Relaxed structures: amorphous C52Si30N18 at 2.565 g/cm³

A learned potential made each cell by melting and quenching, and DFT then relaxed it at 0 K.

A cell of the glass, at a fixed density (52 C, 18 N and 30 Si atoms), relaxed in r2SCAN+rVV10:
100
Lattice="10.3633 0 0 0 10.3633 0 0 0 10.3633" pbc="T T T"
N 7.163 2.706 0.073
Si 2.499 1.506 0.207
C 4.011 2.683 0.216
C 3.94 5.213 0.188
Si 5.778 1.563 0.446
Si 4.072 7.018 0.441
C 0.284 8.658 0.417
N 2.88 10.133 0.351
Si 9.857 5.489 0.53
C 8.439 7.776 0.537
C 9.885 7.532 0.561
C 6.591 9.237 0.635
C 10.158 10.043 0.7
N 1.265 5.197 0.834
Si 10.124 2.389 0.904
C 3.853 3.999 1.142
C 7.695 8.616 1.298
C 5.841 10.222 1.254
C 1.5 2.294 1.601
Si 7.348 3.168 1.742
Si 3.51 9.643 1.839
N 4.032 7.937 1.861
Si 2.048 4.056 1.961
C 10.056 0.033 2.117
N 6.647 4.751 2.235
N 9.148 5.431 2.168
C 5.835 2.191 2.323
C 9.037 2.917 2.494
Si 5.157 3.905 2.579
C 8.088 9.038 2.627
C 5.262 10.138 2.591
Si 1.125 0.986 2.831
C 9.497 4.283 2.878
C 9.108 9.954 2.979
N 2.325 10.085 3.008
C 5.237 1.142 3.125
Si 7.576 5.965 3.057
Si 4.997 8.227 3.309
N 6.535 7.462 3.534
C 7.394 8.623 3.732
Si 9.088 2.001 4.171
C 4.519 1.423 4.288
N 0.497 1.616 4.331
C 8.867 0.001 4.399
C 4.958 3.861 4.407
N 8.239 5.686 4.604
N 3.788 8.156 4.576
Si 2.768 9.549 4.57
Si 9.671 4.67 4.682
Si 2.261 4.483 4.781
C 4.524 2.677 4.939
C 7.722 9.497 4.863
C 4.002 0.389 5.092
Si 0.094 0.337 5.43
C 4.889 4.902 5.435
N 0.766 5.211 5.378
C 3.635 5.517 5.403
C 8.728 3.229 5.568
N 1.376 9.583 5.571
Si 7.638 4.794 5.965
Si 3.653 7.167 6.063
C 7.202 9.623 6.144
C 3.747 2.633 6.219
C 2.524 3.208 6.203
C 4.405 0.412 6.44
C 5.872 4.996 6.433
N 2.075 7.32 6.81
Si 0.964 6.006 6.931
Si 5.585 9.461 6.988
C 4.337 1.626 7.084
C 5.034 7.75 7.138
Si 1.143 8.713 7.05
C 9.864 0.741 7.152
Si 9.387 2.56 7.207
C 9.6 6.751 7.227
C 9.706 8.121 7.229
C 8.591 5.634 7.329
Si 8.613 9.666 7.35
Si 1.32 3.286 7.693
C 5.613 5.561 7.782
C 5.784 7.014 8.044
N 1.512 4.992 8.294
C 4.755 1.815 8.41
N 1.568 9.656 8.424
C 8.239 5.09 8.546
Si 0.749 0.835 8.619
C 5.868 9.964 8.716
Si 4.722 4.669 8.968
C 5.47 0.867 9.142
C 4.356 2.952 9.185
Si 8.337 3.319 9.236
C 6.573 7.593 9.178
C 6.388 8.979 9.576
C 8.481 5.903 9.653
Si 2.183 5.655 9.816
C 7.767 7.049 9.843
N 2.716 7.368 9.798
Si 1.92 8.888 9.915
C 10.182 0.799 10.245
N 9.691 3.71 10.279

A cell of the glass, at a fixed density (52 C, 18 N and 30 Si atoms), relaxed in r2SCAN+rVV10:
100
Lattice="10.3633 0 0 0 10.3633 0 0 0 10.3633" pbc="T T T"
C 9.572 1.331 0.3
C 0.655 5.61 0.269
C 0.528 0.716 0.396
Si 4.171 2.263 0.509
C 3.559 10.138 0.482
Si 7.072 2.276 0.66
Si 3.331 7.158 0.724
N 6.305 8.859 0.709
N 5.646 1.336 0.758
N 4.961 6.471 0.769
Si 5.085 4.745 0.883
C 2.897 8.95 0.883
N 6.592 3.874 1.197
N 7.695 6.312 1.208
C 8.545 1.191 1.27
Si 5.259 10.121 1.336
Si 6.323 7.295 1.501
C 0.804 10.235 1.492
C 0.816 5.864 1.601
C 1.75 9.126 1.615
N 3.896 2.975 2.102
C 2 6.704 2.086
Si 7.601 4.865 2.221
C 8.901 0.384 2.356
C 4.138 4.379 2.423
C 10.257 10.329 2.501
C 1.475 8.069 2.591
N 8.953 4.128 2.794
C 3.034 2.204 2.871
Si 10.275 5.071 3.086
Si 2.768 5.393 3.167
C 6.147 7.207 3.343
C 5.077 9.882 3.346
C 1.898 2.627 3.481
C 8.241 10.209 3.531
C 6.466 5.573 3.564
C 5.031 4.843 3.741
C 0.834 8.405 3.757
C 0.22 9.866 3.847
C 1.502 4.069 3.882
C 4.792 7.393 3.913
Si 4.091 1.127 3.977
Si 6.73 9.237 4.049
C 4.316 8.69 4.062
C 4.13 6.073 4.302
C 9.235 9.879 4.432
Si 1.351 1.209 4.596
C 10.066 6.294 4.594
C 0.398 7.464 4.842
C 5.281 3.827 4.889
C 7.082 5.301 4.91
N 2.806 0.409 4.998
C 4.993 2.474 5.029
C 1.391 3.921 5.385
Si 3.536 9.319 5.62
C 6.173 4.705 5.747
Si 8.703 5.624 5.799
N 7.079 9.263 5.769
C 0.867 2.531 5.913
Si 3.308 6.014 5.975
Si 8.683 9.916 6.131
C 1.914 4.803 6.312
C 2.869 7.845 6.607
Si 0.91 7.975 6.62
N 8.395 1.206 6.661
Si 5.024 1.623 6.74
N 4.672 10.221 6.665
Si 9.54 2.481 6.757
C 7.985 6.836 7.013
C 8.925 4.211 7.067
C 5.985 5.262 7.135
N 9.879 9.106 7.101
Si 6.041 9.287 7.121
Si 2.049 2.525 7.391
C 4.477 5.437 7.422
C 6.676 6.616 7.372
N 3.748 2.512 7.549
Si 7.144 1.354 7.927
C 1.79 4.466 7.856
N 0.43 7.002 7.967
Si 9.219 7.778 8.007
Si 4.045 7.159 8.096
C 5.85 7.693 8.093
Si 3.743 4.063 8.364
Si 10.247 4.229 8.389
Si 7.498 4.398 8.42
N 6.929 10.067 8.426
C 10.21 2.228 8.544
C 1.186 1.738 8.747
Si 1.449 6.138 9.061
C 7.778 2.516 9.276
N 2.943 6.91 9.405
Si 6.922 8.672 9.444
C 9.202 2.056 9.492
N 8.427 7.802 9.525
C 1.587 1.067 9.868
C 9.864 5.061 9.937
N 4.316 3.783 9.977
Si 8.337 6.038 10.008
C 3.005 0.918 10.336

A cell of the glass, at a fixed density (52 C, 18 N and 30 Si atoms), relaxed in r2SCAN+rVV10:
100
Lattice="10.3633 0 0 0 10.3633 0 0 0 10.3633" pbc="T T T"
C 3.936 7.856 0.175
C 1.785 1.72 0.435
Si 9.381 1.878 0.44
Si 0.083 9.539 0.406
Si 3.974 3.802 0.577
C 3.367 5.526 0.789
C 8.586 9.697 0.776
C 0.77 0.882 1.025
C 7.044 9.197 1.019
C 0.69 6.913 1.087
C 2.642 2.549 1.2
C 6.813 7.684 1.307
Si 9.288 6.22 1.4
C 1.005 8.387 1.544
C 6.669 3.741 1.621
C 4.23 7.726 1.663
N 3.891 10.171 1.685
Si 2.003 5.833 1.822
C 5.319 3.663 1.888
N 8.728 2.103 2.027
C 7.939 7.139 2.109
C 5.489 7.546 2.16
Si 2.791 8.826 2.161
C 6.716 10.105 2.241
Si 8.388 0.36 2.426
C 0.729 0.866 2.446
N 9.591 4.841 2.452
C 2.626 2.469 2.612
Si 8.286 3.66 2.694
Si 5.131 0.185 2.933
C 1.592 1.672 3.21
C 10.078 0.138 3.309
Si 0.471 8.672 3.349
Si 4.24 3.226 3.407
N 1.78 5.437 3.508
N 2.157 8.898 3.805
N 5.088 1.741 3.899
Si 0.062 5.5 3.928
Si 8.266 7.089 3.854
Si 5.4 7.613 4.029
N 10.019 7.271 4.055
N 4.825 9.303 4.531
C 10.186 0.929 4.567
C 1.057 1.679 4.568
C 8.165 3.955 4.579
Si 3.162 5.3 4.667
N 3.949 6.884 4.719
C 8.076 5.451 4.868
N 7.277 0.401 5.103
Si 3.22 8.472 5.056
Si 6.164 1.812 5.27
C 9.378 4.674 5.313
C 6.878 7.507 5.267
Si 8.712 1.23 5.589
C 7.58 3.017 5.597
C 1.536 2.379 5.662
C 7.268 6.225 5.79
Si 5.994 9.852 5.866
N 2.585 4.935 6.285
C 6.568 8.302 6.531
N 5.331 0.902 6.575
C 2.287 8.721 6.723
Si 2.76 3.251 6.765
C 9.41 4.139 6.791
Si 0.338 2.504 7.014
C 7.911 3.655 6.988
N 9.364 1.33 7.216
C 7.115 6.158 7.167
N 2.186 9.982 7.163
C 1.662 7.671 7.443
N 4.38 3.174 7.582
C 7.221 4.846 7.688
Si 2.277 5.926 7.692
C 6.714 7.559 7.71
Si 5.03 1.612 8.1
N 1.732 2.75 8.119
Si 8.223 2.237 8.159
C 1.529 10.258 8.323
C 0.812 8.039 8.517
Si 9.755 4.621 8.647
N 0.924 5.364 8.732
C 3.755 6.008 8.709
Si 4.677 4.46 8.793
C 6.642 1.747 9.024
C 0.74 9.34 9.007
Si 2.264 1.407 9.06
C 6.718 4.797 9.054
N 3.939 0.78 9.209
C 6.599 8.056 9.17
C 7.115 0.45 9.636
C 9.072 3.124 9.556
Si 0.302 6.68 9.635
C 7.437 5.935 9.761
C 8.875 5.897 9.835
C 6.336 9.525 9.981
Si 7.123 3.324 10.149
C 3.657 6.557 10.071
C 8.35 0.442 10.223
C 6.799 7.165 10.2
Si 4.438 9.77 10.316

A cell of the glass, at a fixed density (52 C, 18 N and 30 Si atoms), relaxed in r2SCAN+rVV10:
100
Lattice="10.3633 0 0 0 10.3633 0 0 0 10.3633" pbc="T T T"
C 2.737 4.14 0.186
C 10.076 3.158 0.316
C 9.443 4.377 0.345
Si 7.594 7.382 0.56
N 7.308 9.08 0.623
Si 2.374 2.49 0.742
C 5.952 6.537 0.848
Si 0.01 7.941 0.789
Si 5.603 9.299 0.824
C 1.575 6.954 0.913
N 10.094 9.648 1.129
C 0.405 2.413 1.43
C 5.083 7.614 1.398
N 2.483 10.31 1.582
C 8.968 7.08 1.727
Si 0.756 0.466 1.848
Si 3.12 4.679 1.814
Si 8.931 5.186 1.902
Si 8.485 9.65 1.883
C 5.974 5.472 1.953
C 1.833 6.24 2.064
N 3.28 2.792 2.208
N 5.245 10.34 2.169
C 7.092 4.749 2.344
N 8.034 0.758 2.537
C 4.327 7.171 2.458
C 0.295 3.137 2.734
C 4.596 5.666 2.688
Si 6.463 0.963 2.782
C 8.691 8.1 2.885
Si 3.7 9.895 2.856
C 10.211 4.42 3.015
C 3.478 8.115 3.172
C 1.491 6.733 3.442
N 0.638 0.482 3.58
Si 4.038 2.267 3.65
N 5.818 2.257 3.609
C 2.214 7.97 3.767
Si 6.902 3.652 3.875
Si 0.425 2.08 4.271
Si 0.491 5.468 4.448
C 3.401 0.411 4.49
Si 4.53 5.122 4.54
Si 9.327 7.907 4.496
N 3.679 3.625 4.616
Si 1.639 9.799 4.578
N 6.15 4.79 4.941
C 8.348 3.59 5.115
Si 2.265 3.026 5.404
C 9.402 6.299 5.374
C 9.445 2.874 5.454
Si 7.586 5.501 5.646
N 3.896 6.164 5.803
C 4.043 0.134 5.851
C 1.374 4.583 5.859
C 9.735 9.051 5.908
C 6.768 7.18 6.124
C 0.541 9.783 6.175
Si 4.962 7.323 6.488
C 4.625 9.197 6.548
C 7.17 8.468 6.558
C 4.135 1.219 6.741
Si 0.007 3.76 6.836
Si 2.763 5.343 6.801
C 6.113 9.439 6.829
C 3.125 2.335 6.947
C 9.343 6.243 6.863
C 8.594 8.968 6.918
C 0.637 0.322 7.344
C 6.292 0.25 7.534
C 5.264 1.241 7.617
C 3.565 3.7 7.617
C 9.294 5.043 7.554
C 8.621 10.158 7.709
C 9.778 0.559 7.973
Si 1.867 1.585 8.092
C 7.517 0.476 8.151
C 4.897 3.647 8.171
Si 9.099 7.507 8.204
C 5.605 2.401 8.29
N 2.169 5.993 8.3
N 4.927 7.325 8.306
C 0.851 3.116 8.393
Si 4.172 8.843 8.483
C 5.799 4.622 8.693
C 7.887 1.625 8.88
C 9.333 1.644 8.864
C 6.903 2.617 8.901
Si 2.205 4.347 8.955
C 7.002 4.003 9.104
N 2.546 8.759 9.143
Si 8.53 4.962 9.231
C 10.201 2.611 9.322
Si 5.859 6.301 9.27
N 7.804 6.71 9.258
Si 1.707 7.244 9.403
N 10.34 7.661 9.366
N 2.377 1.262 9.742
N 4.648 9.834 9.87
Si 2.935 10.095 10.263

A cell of the glass, at a fixed density (52 C, 18 N and 30 Si atoms), relaxed in r2SCAN+rVV10:
100
Lattice="10.3633 0 0 0 10.3633 0 0 0 10.3633" pbc="T T T"
C 6.568 0.162 0.133
Si 5.462 7.878 0.226
C 1.564 7.12 0.407
Si 0.839 0.961 0.582
Si 3.093 6.028 0.57
C 6.944 5.618 0.748
C 7.194 7.087 0.713
N 9.589 10.356 0.666
C 5.602 9.572 0.81
Si 4.898 3.831 0.932
C 5.079 1.965 0.954
C 8.194 7.896 0.966
C 8.304 2.553 1.176
N 4.226 7.206 1.198
Si 7.886 0.791 1.34
C 1.194 8.038 1.385
Si 9.715 8.716 1.543
C 4.653 9.945 1.702
C 0.361 2.299 1.847
C 2.531 3.407 1.914
C 3.415 4.598 1.882
C 6.273 4.981 1.89
C 4.605 1.021 2.066
C 9.318 2.553 2.173
C 1.197 3.49 2.193
C 1.352 0.884 2.307
Si 3.803 8.374 2.417
N 1.979 8.481 2.485
Si 2.953 1.749 2.631
N 7.357 0.427 2.96
C 0.603 4.512 2.973
N 9.717 9.23 3.202
Si 7.043 3.844 3.28
C 3.769 5.007 3.392
Si 1.071 9.755 3.449
Si 5.802 1.107 3.51
C 8.856 3.133 3.479
C 9.672 4.393 3.475
Si 5.403 6.039 3.468
N 4.866 7.804 3.741
N 5.777 2.796 3.848
C 1.273 5.526 3.817
Si 8.304 9.823 4.058
C 2.617 5.547 4.225
N 3.159 2.151 4.336
C 9.353 5.539 4.294
Si 4.238 3.493 4.432
C 0.275 6.16 4.593
C 6.864 5.113 4.657
C 8.124 5.886 4.798
N 7.262 8.695 4.932
N 1.726 10.072 4.917
N 5.31 0.286 4.951
Si 5.48 8.882 5.016
Si 9.232 2.227 5.161
N 8.784 0.54 5.31
Si 2.119 1.239 5.443
C 2.74 5.915 5.626
C 0.666 2.376 5.698
C 0.542 6.996 5.73
Si 8.082 7.404 5.783
C 4.284 4.119 6.187
C 9.837 7.805 6.184
C 1.831 6.735 6.309
Si 4.857 1.246 6.423
N 8.252 2.933 6.418
Si 6.934 4.081 6.407
C 3.579 5.227 6.602
N 4.829 8.493 6.564
C 0.643 3.187 6.739
N 3.146 1.087 6.894
C 5.136 3.234 6.941
Si 8.58 10.282 6.897
C 9.703 8.703 7.278
C 7.317 7.148 7.402
C 0.236 3.71 7.849
C 2.308 6.911 7.763
Si 6.122 8.383 7.756
C 5.959 0.906 7.858
Si 3.632 8.366 7.864
Si 9.051 2.62 7.983
C 3.256 5.72 7.957
C 6.845 10.136 7.992
N 9.334 0.928 8.115
Si 7.624 5.573 8.168
Si 2.632 0.208 8.299
C 5.064 3.13 8.462
C 10.196 8.641 8.576
C 5.69 1.883 8.872
Si 9.978 5.064 8.907
N 4.963 8 8.971
Si 0.832 7.117 9.067
C 3.687 5.237 9.211
C 7.385 9.963 9.35
Si 9.234 10.015 9.339
C 4.563 4.08 9.415
N 1.744 0.737 9.563
C 7.184 4.994 9.895
Si 8.458 3.605 10.024
C 5.759 1.43 10.24
